Relaxed crystal structures

LaNbSi3 (P63/mmc), relaxed in r2SCAN:
{"group": "P6_3/mmc", "cell": {"a": 6.22, "c": 5.836}, "sites": [["La", "2c", "1/3", "2/3", 0.25], ["Nb", "2a", 0, 0, 0], ["Si", "6h", 0.7958, 0.5916, 0.25]]}

ZrNbB3 (Cmcm), relaxed in r2SCAN:
{"group": "Cmcm", "cell": {"a": 3.43, "b": 19.72, "c": 3.172}, "sites": [["Zr", "4c", 0, 0.0702, 0.25], ["Nb", "4c", 0, 0.7957, 0.25], ["B", "4c", 0, 0.3829, 0.25], ["B", "4c", 0, 0.4766, 0.25], ["B", "4c", 0, 0.6663, 0.25]]}

TaNbB3 (Cmcm), relaxed in r2SCAN:
{"group": "Cmcm", "cell": {"a": 3.303, "b": 19.421, "c": 3.122}, "sites": [["Ta", "4c", 0, 0.2028, 0.25], ["Nb", "4c", 0, 0.9309, 0.25], ["B", "4c", 0, 0.3335, 0.25], ["B", "4c", 0, 0.5231, 0.25], ["B", "4c", 0, 0.6159, 0.25]]}

ThNbSi3 (P63/mmc), relaxed in r2SCAN:
{"group": "P6_3/mmc", "cell": {"a": 6.146, "c": 5.773}, "sites": [["Th", "2c", "1/3", "2/3", 0.25], ["Nb", "2a", 0, 0, 0], ["Si", "6h", 0.7953, 0.5906, 0.25]]}

LaNbSi3 (I4mm), relaxed in r2SCAN:
{"group": "I4mm", "cell": {"a": 4.177, "c": 11.348}, "sites": [["La", "2a", 0, 0, 0], ["Nb", "2a", 0, 0, 0.6627], ["Si", "2a", 0, 0, 0.4321], ["Si", "4b", 0, 0.5, 0.2917]]}
